Relaxed point defects in LiNbO2 (R3m)

Each is one defect in a periodic cell, named by the atoms that it adds and removes. Nearby atoms may have rearranged, and its site needn't be the most stable one. Unless it was free, the lattice is the bulk crystal's, which may come from another functional.

One Nb vacancy (Li22Nb21O44, net moment 1 μB), relaxed in r2SCAN:
87
Lattice="8.6876 -1.6719 5.3008 2.8959 -8.3597 -5.3008 13.0315 -9.1957 -10.6015" pbc="T T T"
Li 18.75 -17.547 -13.161
Li 14.508 -15.142 -13.162
O 15.924 -15.879 -11.915
O 18.811 -15.874 -11.938
O 14.489 -13.391 -11.914
Nb 20.237 -16.713 -10.604
Nb 13.04 -14.235 -10.6
Nb 15.938 -14.22 -10.597
Nb 18.807 -14.205 -10.596
Nb 11.626 -11.696 -10.592
Nb 14.404 -11.744 -10.594
O 18.806 -15.883 -9.273
O 21.695 -15.873 -9.296
O 14.488 -13.399 -9.289
O 17.362 -13.358 -9.266
O 13.061 -11.018 -9.256
O 10.168 -10.841 -9.275
O 15.854 -10.804 -9.305
O 11.461 -8.259 -9.261
Li 13.044 -9.188 -8.595
Li 15.937 -14.209 -7.871
Li 18.876 -14.166 -7.872
Li 21.734 -14.198 -7.866
Li 11.635 -11.667 -7.856
Li 14.425 -11.661 -7.854
Li 17.419 -11.699 -7.854
Li 10.198 -9.187 -7.861
O 20.285 -15.048 -6.63
O 21.755 -12.659 -6.618
O 13.036 -12.563 -6.617
O 15.926 -12.556 -6.625
O 18.858 -12.514 -6.617
O 11.563 -10.055 -6.588
O 14.48 -10.055 -6.612
O 5.728 -9.976 -6.597
O 8.671 -10.035 -6.617
O 17.355 -10.035 -6.625
O 7.266 -7.517 -6.616
O 10.143 -7.539 -6.626
Nb 17.397 -13.347 -5.293
Nb 10.122 -10.871 -5.266
Nb 13.03 -10.88 -5.281
Nb 15.917 -10.879 -5.296
Nb 18.832 -10.831 -5.293
Nb 8.703 -8.369 -5.295
Nb 11.591 -8.376 -5.284
Nb 14.468 -8.37 -5.308
Nb 5.81 -8.276 -5.299
Nb 7.275 -5.83 -5.303
O 15.924 -12.554 -3.965
O 8.652 -10.025 -3.965
O 14.484 -10.038 -3.974
O 17.351 -10.029 -3.982
O 7.265 -7.512 -3.999
O 10.136 -7.528 -3.97
O 13.043 -7.524 -3.976
O 4.506 -7.423 -3.967
O 5.82 -4.988 -3.995
O 8.696 -5.023 -3.976
O 11.584 -10.041 -3.936
Li 15.915 -10.854 -2.575
Li 8.683 -8.378 -2.566
Li 17.399 -8.367 -2.578
Li 14.49 -8.339 -2.593
Li 4.319 -5.911 -2.56
Li 10.135 -5.876 -2.569
Li 7.226 -5.825 -2.562
Li 2.879 -3.304 -2.557
Li 12.956 -10.794 -2.455
Li 11.59 -8.447 -2.46
Li 5.787 -3.319 -2.548
O 10.035 -9.104 -1.321
O 13.18 -9.101 -1.325
O 11.597 -6.766 -1.297
O 8.668 -6.674 -1.315
O 14.505 -6.656 -1.311
O 4.33 -4.159 -1.328
O 7.229 -4.171 -1.319
Nb 10.055 -7.569 0.003
Nb 13.114 -7.538 0.002
Nb 11.585 -5.057 0.008
Nb 8.679 -5.006 0.008
Nb 4.306 -2.485 0.01
O 11.598 -6.78 1.295
O 7.227 -4.193 1.335
O 10.145 -4.215 1.331
Li 7.364 -2.435 2.877
